Relaxed structures: I41/amd Sn(101) on P63/mmc Pt2B(0001)

3 cells of Sn(101) on 8 of Pt2B(0001), with [010] along [11-20]; the film is strained by +1.5% and +0.2% in the plane and −0.7% along its normal. The learned potential PET-MAD placed the film on the substrate, for up to three pairs of terminations. DFT then relaxed up to 6 Å on each side of the interface, with the rest of the substrate held and the rest of the film rigid, and the same atoms of each slab alone.

The interface (B24Pt48Sn30), relaxed in r2SCAN+rVV10:
102
Lattice="-5.8465 0 0 2.9233 -10.1265 0 0 0 40.32" pbc="T T F"
Pt -2.921 -8.443 6.834
Pt 0.002 -8.443 6.834
Pt -1.46 -5.912 6.834
Pt 1.464 -5.912 6.834
Pt -2.921 -3.38 6.834
Pt 0.002 -3.38 6.834
Pt -4.383 -0.848 6.834
Pt -1.46 -0.848 6.834
B -1.457 -9.284 8.177
B 1.467 -9.284 8.177
B -2.918 -6.752 8.177
B 0.005 -6.752 8.177
B -4.38 -4.22 8.177
B -1.457 -4.22 8.177
B -2.918 -1.689 8.177
B 0.005 -1.689 8.177
Pt -2.92 -8.436 9.63
Pt 0.003 -8.436 9.63
Pt -1.458 -5.904 9.63
Pt 1.465 -5.904 9.63
Pt -2.92 -3.373 9.63
Pt 0.003 -3.373 9.63
Pt -4.381 -0.841 9.63
Pt -1.458 -0.841 9.63
Pt -1.462 -9.283 12.004
Pt 1.462 -9.283 12.004
Pt -2.923 -6.751 12.004
Pt 0 -6.751 12.004
Pt -4.385 -4.219 12.004
Pt -1.462 -4.219 12.004
Pt -2.923 -1.688 12.004
Pt 0 -1.688 12.004
B -2.923 -8.439 13.39
B 0 -8.439 13.39
B -1.462 -5.907 13.39
B 1.462 -5.907 13.39
B -2.923 -3.375 13.39
B 0 -3.375 13.39
B -4.385 -0.844 13.39
B -1.462 -0.844 13.39
Pt -1.462 -9.283 14.776
Pt 1.462 -9.283 14.776
Pt -2.923 -6.751 14.776
Pt 0 -6.751 14.776
Pt -4.385 -4.219 14.776
Pt -1.462 -4.219 14.776
Pt -2.923 -1.688 14.776
Pt 0 -1.688 14.776
Pt -2.899 -3.402 17.146
Pt -2.898 -8.47 17.171
Pt 0.028 -8.467 17.151
Pt -1.45 -5.927 17.155
Pt 1.47 -5.927 17.171
Pt 0.024 -3.401 17.179
Pt -4.353 -0.873 17.153
Pt -1.428 -0.875 17.191
B -1.419 -9.295 18.49
B 1.495 -9.298 18.508
B -2.911 -6.776 18.484
B 0.006 -6.78 18.487
B -4.352 -4.24 18.508
B -1.44 -4.238 18.498
B -2.888 -1.718 18.501
B 0.042 -1.713 18.509
Pt 0.04 -8.459 19.925
Pt -1.463 -5.923 19.918
Pt 1.462 -5.93 19.93
Pt -2.918 -3.392 19.922
Pt -4.346 -0.862 19.903
Pt -1.411 -0.877 19.947
Pt -2.865 -8.445 19.964
Pt 0.017 -3.414 19.983
Sn 1.579 -9.283 22.198
Sn -0.093 -5.33 22.228
Sn -4.186 -2.421 22.238
Sn -1.303 -9.419 22.289
Sn -3.021 -6.414 22.281
Sn -1.303 -2.45 22.291
Sn -3.918 -4.284 24.655
Sn -1.082 -7.552 24.752
Sn -1.022 -0.778 24.837
Sn 1.84 -7.925 25.418
Sn -0.997 -4.586 25.399
Sn -3.94 -1.222 25.386
Sn -1.081 -9.1 27.499
Sn -4.004 -5.725 27.499
Sn -1.081 -2.349 27.499
Sn 1.843 -9.511 28.2
Sn -1.08 -6.135 28.2
Sn -4.004 -2.76 28.2
Sn 1.838 -7.302 30.38
Sn -1.086 -3.927 30.38
Sn -4.009 -0.551 30.38
Sn -1.086 -7.676 30.926
Sn -4.009 -4.301 30.926
Sn -1.086 -0.925 30.926
Sn 1.837 -8.848 33.051
Sn -1.086 -5.473 33.051
Sn -4.009 -2.098 33.051
Sn -1.087 -9.31 33.503
Sn -4.01 -5.934 33.503
Sn -1.087 -2.559 33.503

The strained slab of I41/amd Sn(101) alone (Sn30), relaxed in r2SCAN+rVV10:
30
Lattice="-5.8465 0 0 2.9233 -10.1265 0 0 0 25.6" pbc="T T F"
Sn 1.982 -9.279 7.204
Sn -0.942 -5.903 7.204
Sn -3.865 -2.528 7.204
Sn -0.937 -9.738 7.574
Sn -3.86 -6.363 7.574
Sn -0.937 -2.987 7.574
Sn -0.94 -7.65 9.729
Sn -3.863 -4.274 9.729
Sn -0.94 -0.899 9.729
Sn 1.98 -7.979 10.269
Sn -0.943 -4.603 10.269
Sn -3.866 -1.228 10.269
Sn -0.991 -9.153 12.454
Sn -3.914 -5.778 12.454
Sn -0.991 -2.402 12.454
Sn 1.933 -9.564 13.155
Sn -0.99 -6.188 13.155
Sn -3.914 -2.813 13.155
Sn 1.928 -7.356 15.336
Sn -0.996 -3.98 15.336
Sn -3.919 -0.605 15.336
Sn -0.996 -7.729 15.882
Sn -3.919 -4.354 15.882
Sn -0.996 -0.978 15.882
Sn 1.927 -8.902 18.006
Sn -0.996 -5.526 18.006
Sn -3.919 -2.151 18.006
Sn -0.997 -9.363 18.459
Sn -3.92 -5.988 18.459
Sn -0.997 -2.612 18.459
